Relaxed structures from a DFT study of Al on W's site at the stacking fault on (110) in WSi2 (I4/mmm)

They can include metastable forms and reference structures, such as a clean host or a free molecule. Learned potentials proposed many of the starting structures, and made any amorphous part.

A guest at one site (AlSi88W43), relaxed in r2SCAN:
132
Lattice="9.0289 0 0 4.4602 7.8503 0 -2.2572 0 24.9182" pbc="T T T"
Si 1.114 0.648 1.169
Si 5.628 0.648 1.169
W 3.372 1.962 1.168
W 7.887 1.962 1.168
Si 5.63 3.277 1.169
Si 10.145 3.277 1.169
Si 3.344 4.573 1.169
Si 7.858 4.573 1.169
W 5.602 5.887 1.168
W 10.117 5.888 1.169
Si 7.861 7.202 1.169
Si 12.375 7.202 1.169
W 0 0 3.44
Si 2.261 1.315 3.441
Si 6.773 1.314 3.439
Si 4.484 2.609 3.441
Si 9 2.61 3.44
W 2.229 3.926 3.44
W 6.744 3.924 3.44
Si 4.489 5.239 3.438
Si 9.004 5.239 3.441
Si 6.716 6.535 3.438
Si 11.23 6.536 3.441
W 8.976 7.848 3.44
Si 1.112 0.647 5.711
Si 5.627 0.647 5.709
W 3.372 1.962 5.713
W 7.887 1.962 5.709
Si 5.633 3.277 5.711
Si 10.147 3.276 5.709
Si 3.345 4.57 5.703
Si 7.858 4.571 5.715
W 5.603 5.887 5.709
W 10.117 5.887 5.722
Si 7.86 7.204 5.703
Si 12.376 7.203 5.714
W 4.525 0.008 7.985
Si 2.244 1.311 7.995
Si 6.782 1.308 7.975
Si 4.5 2.613 7.993
Si 8.991 2.616 7.975
W 2.219 3.916 7.986
W 6.745 3.931 7.968
Si 4.483 5.237 7.972
Si 8.995 5.231 7.983
Si 6.722 6.538 7.972
Si 11.239 6.543 7.983
W 4.459 7.843 7.967
Si 5.696 0.608 10.246
Al 3.372 1.962 10.205
W 7.886 1.963 10.247
Si 1.046 3.318 10.246
Si 3.377 4.538 10.235
Si 7.867 4.586 10.244
W 5.602 5.888 10.23
W 10.117 5.888 10.235
Si 3.337 7.19 10.244
Si 7.829 7.239 10.235
Si 1.167 0.633 10.255
Si 5.577 3.292 10.256
Si 3.392 0.641 12.438
Si 3.353 3.284 12.438
Si 7.923 0.626 12.466
W 1.119 1.954 12.467
W 5.625 1.972 12.468
Si 7.851 3.3 12.466
Si 5.629 4.568 12.479
Si 10.138 4.578 12.485
W 3.34 5.892 12.495
W 7.864 5.884 12.495
Si 5.576 7.209 12.478
Si 10.095 7.198 12.485
W 2.253 0.007 14.727
W 6.776 0 14.735
Si -0.005 1.321 14.731
Si 4.518 1.31 14.726
Si 2.226 2.616 14.726
Si 6.75 2.605 14.731
W 4.492 3.92 14.727
W 8.998 3.927 14.735
Si 2.233 5.236 14.737
Si 6.746 5.238 14.738
Si 4.459 6.539 14.738
Si 8.972 6.541 14.737
Si -1.145 0.647 17.005
Si 3.367 0.648 17.002
W 1.116 1.962 16.999
W 5.629 1.964 16.999
Si 3.377 3.278 17.002
Si 7.89 3.28 17.004
Si 1.085 4.572 17.006
Si 5.597 4.572 17.004
W 3.346 5.887 17.002
W 7.859 5.889 17.002
Si 5.607 7.204 17.004
Si 10.119 7.205 17.006
W 2.257 0 19.274
W 6.772 0 19.273
Si 0.003 1.315 19.273
Si 4.516 1.315 19.273
Si 2.229 2.611 19.274
Si 6.742 2.61 19.273
W 4.487 3.925 19.275
W 9.001 3.926 19.273
Si 2.232 5.24 19.274
Si 6.746 5.24 19.275
Si 4.459 6.536 19.275
Si 8.973 6.536 19.275
Si -1.143 0.649 21.545
Si 3.371 0.648 21.545
W 1.115 1.963 21.544
W 5.63 1.962 21.545
Si 3.374 3.277 21.545
Si 7.888 3.277 21.545
Si 1.086 4.573 21.545
Si 5.601 4.573 21.545
W 3.345 5.888 21.545
W 7.86 5.888 21.545
Si 5.604 7.202 21.545
Si 10.118 7.202 21.545
W 2.257 0 23.815
W 6.772 0 23.816
Si 0.002 1.315 23.816
Si 4.516 1.314 23.816
Si 2.228 2.611 23.816
Si 6.743 2.611 23.816
W 4.487 3.925 23.816
W 9.002 3.925 23.815
Si 2.231 5.239 23.816
Si 6.746 5.24 23.817
Si 4.459 6.536 23.816
Si 8.973 6.536 23.817

A guest at one site (AlSi88W43), relaxed in r2SCAN:
132
Lattice="9.0289 0 0 4.4602 7.8503 0 -2.2572 0 24.9182" pbc="T T T"
Si 1.116 0.65 1.151
Si 5.628 0.648 1.159
W 3.374 1.964 1.167
W 7.885 1.966 1.17
Si 5.631 3.277 1.163
Si 10.145 3.277 1.159
Si 3.344 4.573 1.159
Si 7.858 4.573 1.163
W 5.605 5.884 1.17
W 10.115 5.886 1.167
Si 7.861 7.202 1.159
Si 12.373 7.201 1.151
W 0 0 3.417
W 4.515 0 3.436
Si 2.263 1.317 3.419
Si 6.77 1.311 3.426
Si 4.486 2.611 3.436
Si 9.003 2.611 3.426
W 2.23 3.925 3.437
Si 4.485 5.239 3.425
Si 9.004 5.24 3.436
Si 6.719 6.539 3.427
Si 11.226 6.533 3.42
W 6.745 3.925 3.472
Si 1.126 0.659 5.622
Si 12.364 7.191 5.623
Si 5.619 0.654 5.703
W 7.896 1.945 5.726
W 3.365 1.958 5.708
Si 5.622 3.271 5.717
Si 10.143 3.285 5.697
Si 3.346 4.564 5.697
Si 7.867 4.579 5.717
W 5.593 5.906 5.725
W 10.124 5.893 5.708
Si 7.871 7.196 5.702
Al 4.461 7.849 7.883
W 4.514 0 7.996
Si 2.239 1.311 7.981
Si 6.752 1.331 7.988
Si 4.476 2.612 7.984
Si 9.004 2.638 7.985
W 2.23 3.925 7.975
W 6.745 3.925 8.003
Si 4.485 5.212 7.985
Si 9.014 5.237 7.984
Si 6.738 6.518 7.987
Si 11.251 6.539 7.981
W 3.36 1.953 10.247
W 7.917 1.955 10.235
Si 5.579 3.282 10.245
Si 7.911 4.568 10.245
W 5.573 5.895 10.234
W 10.132 5.898 10.248
Si 1.118 0.65 10.281
Si 5.656 0.65 10.255
Si 1.097 3.283 10.257
Si 3.364 4.567 10.258
Si 3.343 7.2 10.281
Si 7.833 7.2 10.255
Si 3.398 0.642 12.479
Si 7.909 0.648 12.487
W 1.109 1.968 12.487
W 5.628 1.963 12.479
Si 3.344 3.28 12.483
Si 7.854 3.28 12.476
Si 5.635 4.57 12.476
Si 10.145 4.57 12.483
W 3.351 5.882 12.487
W 7.86 5.887 12.478
Si 5.581 7.202 12.487
Si 10.09 7.209 12.479
W 2.26 0 14.733
W 6.768 0 14.732
Si 0.003 1.311 14.744
Si 4.515 1.314 14.741
Si 2.229 2.613 14.743
Si 6.741 2.613 14.74
W 4.488 3.926 14.73
W 9.001 3.925 14.73
Si 2.23 5.238 14.743
Si 6.748 5.237 14.74
Si 4.457 6.539 14.744
Si 8.973 6.537 14.741
Si -1.147 0.647 17.012
Si 3.368 0.647 17.011
W 1.115 1.963 17.002
W 5.629 1.963 17.002
Si 3.377 3.279 17.01
Si 7.891 3.279 17.01
Si 1.083 4.572 17.01
Si 5.598 4.571 17.01
W 3.345 5.888 17.002
W 7.859 5.888 17.002
Si 5.607 7.204 17.011
Si 10.12 7.204 17.011
W 2.257 0 19.275
W 6.772 0 19.274
Si 0.002 1.315 19.277
Si 4.517 1.315 19.277
Si 2.228 2.611 19.277
Si 6.742 2.61 19.277
W 4.487 3.926 19.274
W 9.002 3.925 19.275
Si 2.232 5.24 19.277
Si 6.747 5.24 19.276
Si 4.458 6.536 19.277
Si 8.972 6.535 19.277
Si -1.143 0.648 21.544
Si 3.371 0.649 21.544
W 1.115 1.963 21.545
W 5.63 1.962 21.544
Si 3.374 3.277 21.545
Si 7.888 3.277 21.544
Si 1.087 4.574 21.544
Si 5.601 4.573 21.545
W 3.345 5.888 21.544
W 7.859 5.888 21.545
Si 5.603 7.202 21.544
Si 10.118 7.202 21.544
W 2.257 0 23.815
W 6.772 0 23.815
Si 0.002 1.315 23.81
Si 4.516 1.315 23.811
Si 2.23 2.611 23.811
Si 6.743 2.611 23.811
W 4.487 3.925 23.815
W 9.002 3.925 23.815
Si 2.232 5.239 23.811
Si 6.745 5.239 23.811
Si 4.459 6.535 23.811
Si 8.972 6.535 23.81

A guest at one site (AlSi88W43), relaxed in r2SCAN:
132
Lattice="9.0289 0 0 4.4602 7.8503 0 -2.2572 0 24.9182" pbc="T T T"
Si 1.114 0.648 1.156
Si 5.629 0.652 1.155
W 3.372 1.963 1.151
W 7.886 1.963 1.166
Si 5.631 3.277 1.156
Si 10.144 3.273 1.155
Si 3.348 4.573 1.155
Si 7.858 4.573 1.162
W 5.602 5.888 1.166
W 10.117 5.888 1.201
Si 7.857 7.203 1.155
Si 12.376 7.202 1.163
W 0.01 0.006 3.436
Si 2.254 1.312 3.381
Si 6.775 1.311 3.427
Si 4.49 2.614 3.382
Si 8.998 2.615 3.427
W 6.735 3.919 3.435
Si 4.487 5.244 3.427
Si 8.992 5.233 3.444
Si 6.717 6.532 3.427
Si 11.241 6.542 3.444
W 4.506 0.013 3.455
W 2.237 3.913 3.455
Si 5.657 0.616 5.708
Si 1.118 0.65 5.711
Al 3.373 1.962 5.702
W 7.887 1.963 5.714
Si 5.627 3.275 5.71
Si 10.117 3.309 5.708
Si 3.33 4.615 5.709
Si 7.849 4.568 5.706
W 5.602 5.888 5.712
W 10.117 5.888 5.716
Si 7.875 7.16 5.709
Si 12.385 7.207 5.706
W 0.007 0.002 7.988
W 4.507 0.012 7.972
Si 2.259 1.309 8.023
Si 6.777 1.307 7.989
Si 4.486 2.616 8.023
Si 8.997 2.618 7.989
W 2.238 3.913 7.972
W 6.738 3.923 7.988
Si 4.487 5.241 7.989
Si 8.991 5.233 7.974
Si 6.718 6.534 7.989
Si 11.243 6.542 7.974
W 7.887 1.963 10.24
Si 7.88 4.57 10.246
W 5.603 5.888 10.247
W 10.117 5.888 10.206
Si 3.325 7.205 10.246
Si 1.137 0.645 10.25
Si 5.658 0.647 10.252
W 3.373 1.963 10.254
Si 1.087 3.279 10.251
Si 5.609 3.28 10.251
Si 3.376 4.57 10.253
Si 7.829 7.205 10.252
Si 3.4 0.644 12.482
Si 7.912 0.646 12.477
W 1.115 1.966 12.476
W 5.629 1.959 12.476
Si 3.345 3.281 12.482
Si 7.862 3.28 12.477
Si 5.628 4.568 12.481
Si 10.14 4.577 12.474
W 3.34 5.891 12.475
W 7.864 5.884 12.475
Si 5.576 7.208 12.481
Si 10.093 7.199 12.474
W 2.257 0 14.729
W 6.772 0 14.73
Si 0.001 1.313 14.739
Si 4.517 1.312 14.739
Si 2.227 2.613 14.739
Si 6.743 2.612 14.739
W 4.488 3.926 14.729
W 9.001 3.925 14.729
Si 2.232 5.237 14.739
Si 6.746 5.237 14.74
Si 4.458 6.538 14.739
Si 8.972 6.538 14.739
Si -1.147 0.646 17.007
Si 3.367 0.646 17.009
W 1.115 1.962 16.999
W 5.629 1.963 17
Si 3.377 3.279 17.008
Si 7.891 3.279 17.008
Si 1.083 4.571 17.008
Si 5.598 4.572 17.008
W 3.345 5.887 17
W 7.859 5.888 16.999
Si 5.607 7.204 17.008
Si 10.121 7.204 17.007
W 2.257 0 19.273
W 6.771 0 19.274
Si 0.002 1.315 19.274
Si 4.517 1.315 19.274
Si 2.228 2.61 19.274
Si 6.742 2.61 19.274
W 4.488 3.925 19.274
W 9.002 3.925 19.273
Si 2.232 5.24 19.274
Si 6.747 5.241 19.275
Si 4.458 6.535 19.274
Si 8.972 6.535 19.275
Si -1.144 0.648 21.541
Si 3.371 0.648 21.541
W 1.115 1.963 21.545
W 5.629 1.963 21.545
Si 3.374 3.278 21.541
Si 7.888 3.278 21.542
Si 1.086 4.573 21.541
Si 5.602 4.574 21.542
W 3.345 5.888 21.545
W 7.86 5.888 21.545
Si 5.604 7.202 21.542
Si 10.118 7.202 21.542
W 6.77 -0.001 23.816
Si 0 1.314 23.803
Si 4.516 1.315 23.808
Si 2.23 2.612 23.803
Si 6.743 2.61 23.808
W 4.489 3.926 23.816
W 8.999 3.929 23.818
Si 2.232 5.239 23.808
Si 6.747 5.24 23.812
Si 4.458 6.536 23.808
Si 8.972 6.535 23.811
W 6.72 7.847 23.818

A guest at one site (AlSi88W43), relaxed in r2SCAN:
132
Lattice="9.0289 0 0 4.4602 7.8503 0 -2.2572 0 24.9182" pbc="T T T"
Si 5.657 0.617 1.168
Si 1.118 0.651 1.167
Al 3.372 1.963 1.161
W 7.887 1.963 1.169
Si 5.626 3.274 1.167
Si 10.117 3.308 1.168
Si 3.331 4.613 1.168
Si 7.854 4.57 1.167
W 5.602 5.888 1.168
W 10.117 5.888 1.17
Si 7.874 7.162 1.168
Si 12.38 7.205 1.167
W 0.013 0.007 3.442
W 4.508 0.011 3.43
Si 6.776 1.31 3.449
Si 8.997 2.615 3.449
W 2.237 3.914 3.429
W 6.732 3.918 3.442
Si 4.487 5.244 3.449
Si 8.993 5.233 3.432
Si 6.718 6.531 3.449
Si 11.241 6.542 3.432
Si 2.259 1.314 3.497
Si 4.486 2.61 3.497
Si 1.11 0.646 5.719
Si 5.627 0.65 5.719
W 3.373 1.963 5.733
W 7.887 1.963 5.715
Si 5.635 3.279 5.719
Si 10.148 3.275 5.719
Si 3.345 4.57 5.719
Si 7.854 4.571 5.712
W 5.603 5.888 5.716
W 10.117 5.888 5.683
Si 7.861 7.205 5.719
Si 12.38 7.205 5.712
W -0.001 -0.001 7.983
Si 2.258 1.311 7.992
Si 6.774 1.312 7.986
Si 4.487 2.614 7.991
Si 9 2.613 7.985
W 2.228 3.929 7.981
W 6.746 3.925 7.983
Si 4.49 5.237 7.986
Si 9.005 5.238 7.981
Si 6.715 6.538 7.986
Si 11.229 6.538 7.981
W 8.977 7.846 7.982
Si 1.139 0.645 10.248
Si 5.654 0.646 10.247
W 3.373 1.963 10.237
W 7.887 1.963 10.237
Si 1.09 3.279 10.246
Si 5.606 3.279 10.248
Si 3.369 4.572 10.248
Si 7.885 4.572 10.245
W 5.602 5.888 10.238
W 10.118 5.888 10.237
Si 3.32 7.203 10.246
Si 7.835 7.204 10.247
Si 3.396 0.646 12.474
Si 7.912 0.646 12.473
W 1.115 1.962 12.474
W 5.629 1.962 12.476
Si 3.347 3.278 12.474
Si 7.862 3.279 12.473
Si 5.627 4.572 12.473
Si 10.141 4.571 12.473
W 3.345 5.888 12.476
W 7.859 5.888 12.474
Si 5.578 7.204 12.474
Si 10.091 7.204 12.473
W 2.257 0 14.728
W 6.771 0 14.729
Si 0.002 1.312 14.734
Si 4.516 1.312 14.734
Si 2.227 2.613 14.734
Si 6.742 2.613 14.734
W 4.487 3.925 14.729
W 9.002 3.925 14.728
Si 2.232 5.237 14.734
Si 6.747 5.238 14.735
Si 4.458 6.538 14.734
Si 8.971 6.537 14.734
Si -1.148 0.646 17.001
Si 3.367 0.645 17.002
W 1.114 1.962 16.999
W 5.629 1.962 16.999
Si 3.377 3.279 17.001
Si 7.891 3.28 17.002
Si 1.082 4.572 17.002
Si 5.598 4.572 17.003
W 3.345 5.888 16.999
W 7.859 5.887 16.999
Si 5.607 7.204 17.002
Si 10.12 7.204 17.002
W 6.77 -0.001 19.274
Si 0.001 1.315 19.261
Si 4.517 1.315 19.267
Si 2.229 2.611 19.261
Si 6.742 2.61 19.268
W 4.489 3.926 19.274
W 8.999 3.929 19.276
Si 2.232 5.24 19.267
Si 6.748 5.241 19.271
Si 4.458 6.536 19.268
Si 8.971 6.535 19.271
W 6.72 7.847 19.276
Si -1.144 0.648 21.532
Si 3.371 0.652 21.533
W 1.115 1.963 21.524
W 5.629 1.963 21.543
Si 3.374 3.278 21.532
Si 7.887 3.274 21.533
Si 1.09 4.573 21.533
Si 5.6 4.573 21.541
W 3.345 5.888 21.543
Si 5.6 7.204 21.533
Si 10.119 7.203 21.541
W 7.859 5.888 21.578
W 2.25 0.013 23.828
W 6.784 0.008 23.813
Si 0 1.314 23.751
Si 4.518 1.31 23.804
Si 2.23 2.612 23.751
Si 6.741 2.616 23.804
W 4.475 3.918 23.813
W 9.009 3.913 23.828
Si 2.229 5.244 23.804
Si 6.735 5.233 23.822
Si 4.461 6.532 23.804
Si 8.984 6.543 23.822

A guest at one site (AlSi88W43), relaxed in r2SCAN:
132
Lattice="9.0289 0 0 4.4602 7.8503 0 -2.2572 0 24.9182" pbc="T T T"
Si 5.629 0.648 1.23
Si 1.112 0.652 1.178
W 3.379 1.95 1.157
W 7.874 1.955 1.17
Si 5.628 3.281 1.179
Si 10.134 3.27 1.161
Si 3.355 4.579 1.161
Si 7.861 4.569 1.178
W 5.615 5.895 1.171
W 10.11 5.899 1.157
Si 7.86 7.201 1.23
Si 12.378 7.197 1.179
W 0 0 3.442
Si 2.259 1.311 3.45
Si 8.999 2.609 3.443
W 2.231 3.925 3.408
W 6.745 3.925 3.442
Si 4.491 5.24 3.442
Si 9.001 5.241 3.45
W 4.515 0 3.461
Si 6.775 1.315 3.451
Si 4.489 2.609 3.45
Si 6.715 6.535 3.451
Si 11.231 6.539 3.45
Si 1.111 0.646 5.715
Si 5.627 0.647 5.721
W 3.37 1.967 5.712
W 7.889 1.964 5.713
Si 5.635 3.279 5.715
Si 10.15 3.28 5.711
Si 3.34 4.571 5.711
Si 7.855 4.572 5.715
W 5.601 5.887 5.713
W 10.12 5.884 5.712
Si 7.863 7.203 5.721
Si 12.379 7.204 5.715
W 0 0 7.984
W 4.514 0 7.984
Si 2.26 1.313 7.982
Si 6.775 1.313 7.983
Si 4.485 2.613 7.982
Si 9.001 2.613 7.981
W 2.23 3.925 7.984
W 6.745 3.925 7.984
Si 4.489 5.237 7.981
Si 9.005 5.237 7.983
Si 6.715 6.538 7.983
Si 11.23 6.538 7.982
Si 1.141 0.646 10.243
Si 5.654 0.646 10.244
W 3.373 1.962 10.238
W 7.887 1.963 10.237
Si 1.091 3.279 10.242
Si 5.604 3.278 10.243
Si 3.37 4.571 10.243
Si 7.885 4.572 10.243
W 5.602 5.888 10.237
W 10.117 5.888 10.239
Si 3.32 7.203 10.243
Si 7.835 7.204 10.243
Si 3.397 0.647 12.47
Si 7.912 0.647 12.469
W 1.115 1.962 12.474
W 5.629 1.963 12.476
Si 3.347 3.279 12.47
Si 7.862 3.279 12.47
Si 5.627 4.572 12.469
Si 10.141 4.571 12.47
W 3.345 5.887 12.476
W 7.859 5.888 12.474
Si 5.578 7.204 12.469
Si 10.091 7.204 12.47
W 2.257 0 14.729
W 6.772 0 14.729
Si 0.002 1.313 14.731
Si 4.517 1.312 14.73
Si 2.227 2.613 14.73
Si 6.743 2.613 14.732
W 4.487 3.925 14.729
W 9.002 3.925 14.729
Si 2.231 5.237 14.731
Si 6.747 5.237 14.731
Si 4.457 6.538 14.73
Si 8.972 6.537 14.731
Si -1.147 0.646 16.998
Si 3.369 0.647 16.992
W 1.112 1.966 17.001
W 5.63 1.963 17
Si 3.377 3.279 16.998
Si 7.892 3.28 17.002
Si 1.082 4.571 17.002
Si 5.597 4.572 16.998
W 3.343 5.887 17
W 7.861 5.883 17.001
Si 5.605 7.203 16.992
Si 10.121 7.204 16.998
W 2.257 0 19.252
W 6.771 0 19.271
Si 0.001 1.312 19.263
Si 4.517 1.315 19.262
Si 2.231 2.609 19.263
Si 6.741 2.61 19.271
W 4.487 3.925 19.271
W 9.001 3.925 19.305
Si 2.233 5.241 19.27
Si 6.743 5.241 19.263
Si 4.457 6.535 19.262
Si 8.973 6.539 19.263
Si 3.372 0.649 21.483
Si -1.146 0.653 21.534
W 5.617 1.956 21.542
Si 3.371 3.281 21.535
Si 5.604 4.569 21.534
W 3.357 5.895 21.543
Si 5.602 7.202 21.483
Si 10.12 7.198 21.535
W 1.122 1.951 21.556
Si 7.877 3.271 21.552
Si 1.098 4.58 21.552
W 7.852 5.9 21.556
Al 2.257 0 23.816
W 6.772 0 23.816
Si -0.027 1.345 23.816
Si 4.512 1.312 23.816
Si 6.739 2.608 23.815
Si 2.216 2.65 23.815
W 4.487 3.925 23.816
W 9.002 3.925 23.816
Si 2.236 5.242 23.816
Si 6.759 5.2 23.816
Si 4.463 6.538 23.816
Si 9.001 6.505 23.816
